Relaxed crystal structures

Sc2O (I41/amd), relaxed in PBEsol:
{"group": "I4_1/amd", "origin": 2, "cell": {"a": 4.351, "c": 9.585}, "sites": [["Sc", "8e", 0, 0.25, 0.1078], ["O", "4a", 0, 0.75, 0.125]]}
